Relaxed crystal structures

CrAs (P63/mmc), relaxed in PBE:
{"group": "P6_3/mmc", "cell": {"a": 3.774, "c": 5.281}, "sites": [["Cr", "2a", 0, 0, 0], ["As", "2c", "1/3", "2/3", 0.25]]}

MnTe (P63/mmc), relaxed in PBE:
{"group": "P6_3/mmc", "cell": {"a": 4.102, "c": 6.446}, "sites": [["Mn", "2a", 0, 0, 0], ["Te", "2c", "1/3", "2/3", 0.25]]}

VTe (P63/mmc), relaxed in PBE:
{"group": "P6_3/mmc", "cell": {"a": 4.262, "c": 5.551}, "sites": [["V", "2a", 0, 0, 0], ["Te", "2c", "1/3", "2/3", 0.25]]}

MnSn (P63/mmc), relaxed in PBE:
{"group": "P6_3/mmc", "cell": {"a": 4.176, "c": 5.329}, "sites": [["Mn", "2a", 0, 0, 0], ["Sn", "2c", "1/3", "2/3", 0.25]]}

VSb (Cmcm), relaxed in PBE:
{"group": "Cmcm", "cell": {"a": 4.306, "b": 6.764, "c": 5.712}, "sites": [["V", "4a", 0, 0, 0], ["Sb", "4c", 0, 0.3528, 0.25]]}

MnRh (Pbcm), relaxed in PBE:
{"group": "Pbcm", "cell": {"a": 2.722, "b": 4.738, "c": 8.484}, "sites": [["Mn", "4d", 0.2099, 0.0821, 0.25], ["Rh", "4c", 0.7327, 0.25, 0]]}

MnRu (P63/mmc), relaxed in PBE:
{"group": "P6_3/mmc", "cell": {"a": 2.666, "c": 8.428}, "sites": [["Ru", "2a", 0, 0, 0], ["Mn", "2c", "1/3", "2/3", 0.25]]}

MnCu (P63/mmc), relaxed in PBE:
{"group": "P6_3/mmc", "cell": {"a": 2.567, "c": 8.711}, "sites": [["Cu", "2a", 0, 0, 0], ["Mn", "2c", "1/3", "2/3", 0.25]]}

MnOs (P63/mmc), relaxed in PBE:
{"group": "P6_3/mmc", "cell": {"a": 2.681, "c": 8.461}, "sites": [["Os", "2a", 0, 0, 0], ["Mn", "2c", "1/3", "2/3", 0.25]]}

CrPd (Cmcm), relaxed in PBE:
{"group": "Cmcm", "cell": {"a": 2.913, "b": 4.61, "c": 8.744}, "sites": [["Cr", "4c", 0, 0.3564, 0.25], ["Pd", "4a", 0, 0, 0]]}

FeRu (P63/mmc), relaxed in PBE:
{"group": "P6_3/mmc", "cell": {"a": 2.673, "c": 8.243}, "sites": [["Fe", "2a", 0, 0, 0], ["Ru", "2c", "1/3", "2/3", 0.25]]}

MnIr (P63/mmc), relaxed in PBE:
{"group": "P6_3/mmc", "cell": {"a": 2.721, "c": 8.517}, "sites": [["Ir", "2a", 0, 0, 0], ["Mn", "2c", "1/3", "2/3", 0.25]]}
